Relaxed structures: Pt(001) on ZrSiO4(101) (zircon structure)

The metal film is strained to fit the substrate, and the learned potential PET-MAD placed it. DFT then relaxed the substrate's upper half and the film's two nearest planes, with the rest of the film rigid.

The strained film alone (32 Pt atoms), relaxed in r2SCAN+rVV10:
32
Lattice="5.5476 0 0 2.3219 10.616 0 0 0 26.6616" pbc="T T F"
Pt 0.639 1.226 14.792
Pt 3.411 1.217 14.79
Pt 1.961 3.663 15.075
Pt 4.736 3.669 15.08
Pt 1.78 6.504 15.105
Pt 4.558 6.524 15.11
Pt 4.403 9.378 15.085
Pt 7.177 9.365 15.082
Pt 0.608 2.525 17.142
Pt 3.382 2.524 17.141
Pt 3.251 5.171 17.058
Pt 6.021 5.17 17.061
Pt 3.124 7.86 17.065
Pt 5.897 7.857 17.057
Pt 2.986 10.509 17.139
Pt 5.763 10.508 17.14
Pt 2.027 1.206 19.119
Pt 4.801 1.206 19.119
Pt 1.914 3.86 19.119
Pt 4.688 3.86 19.119
Pt 1.801 6.514 19.119
Pt 4.575 6.514 19.119
Pt 4.462 9.168 19.119
Pt 7.236 9.168 19.119
Pt 0.584 2.533 21.081
Pt 3.357 2.533 21.081
Pt 3.244 5.187 21.081
Pt 6.018 5.187 21.081
Pt 3.131 7.841 21.081
Pt 5.905 7.841 21.081
Pt 3.018 10.495 21.081
Pt 5.792 10.495 21.081

The substrate's slab alone (32 O, 8 Si and 8 Zr atoms), relaxed in r2SCAN+rVV10:
48
Lattice="5.5476 0 0 2.3219 10.616 0 0 0 26.6616" pbc="T T F"
O 4.968 -0.001 5.5
O 1.8 3.21 5.5
O 3.356 5.307 5.5
O 5.735 8.518 5.5
Zr 0.808 1.458 5.588
Zr 4.743 6.766 5.588
O 4.733 2.661 5.89
O 3.12 7.969 5.89
Si 2.102 4.612 6.243
Si 6.037 9.92 6.243
O 2.374 0.297 6.271
O 6.309 5.605 6.271
Si 4.793 2.615 7.475
Si 3.18 7.923 7.475
O 0.576 1.629 7.636
O 4.511 6.937 7.636
O 2.226 4.519 7.909
O 6.161 9.827 7.909
O 3.516 2.037 8.271
O 4.976 4.005 8.271
O 1.903 7.345 8.271
O 3.363 9.313 8.271
Zr 2.096 0.502 8.592
Zr 6.031 5.811 8.592
Zr 3.175 3.815 9.66
Zr 7.11 9.123 9.66
O 0.327 0.288 9.989
O 1.787 2.258 9.989
O 4.261 5.596 9.989
O 5.722 7.566 9.989
O 1.461 5.085 10.377
O 5.396 10.393 10.377
O 4.717 2.672 10.63
O 3.104 7.98 10.63
Si 0.501 1.685 10.777
Si 4.436 6.993 10.777
O 2.923 4.001 12.004
O 6.858 9.309 12.004
Si 1.589 4.991 12.053
Si 5.523 10.299 12.053
O 0.568 1.635 12.363
O 4.503 6.943 12.363
Zr 4.494 2.837 12.671
Zr 2.881 8.145 12.671
O 3.501 1.086 12.787
O 5.88 4.296 12.787
O 1.888 6.394 12.787
O 4.267 9.604 12.787

The strained film alone (32 Pt atoms), relaxed in r2SCAN+rVV10:
32
Lattice="5.5476 0 0 2.3219 10.616 0 0 0 26.6616" pbc="T T F"
Pt 1.427 0.502 14.858
Pt 4.201 0.502 14.858
Pt 1.314 3.156 14.858
Pt 4.088 3.156 14.858
Pt 3.975 5.81 14.858
Pt 6.749 5.81 14.858
Pt 3.862 8.464 14.858
Pt 6.636 8.464 14.858
Pt 2.757 1.831 16.843
Pt 5.531 1.831 16.843
Pt 2.644 4.485 16.843
Pt 5.418 4.485 16.843
Pt 2.531 7.139 16.843
Pt 5.305 7.139 16.843
Pt 2.418 9.793 16.843
Pt 5.192 9.793 16.843
Pt 1.427 0.506 18.854
Pt 4.201 0.506 18.854
Pt 1.314 3.16 18.854
Pt 4.088 3.16 18.854
Pt 3.975 5.814 18.854
Pt 6.748 5.814 18.854
Pt 3.862 8.468 18.854
Pt 6.635 8.468 18.854
Pt 2.757 1.833 20.817
Pt 5.531 1.833 20.817
Pt 2.644 4.487 20.817
Pt 5.418 4.487 20.817
Pt 2.531 7.141 20.817
Pt 5.305 7.141 20.817
Pt 2.418 9.795 20.817
Pt 5.192 9.795 20.817
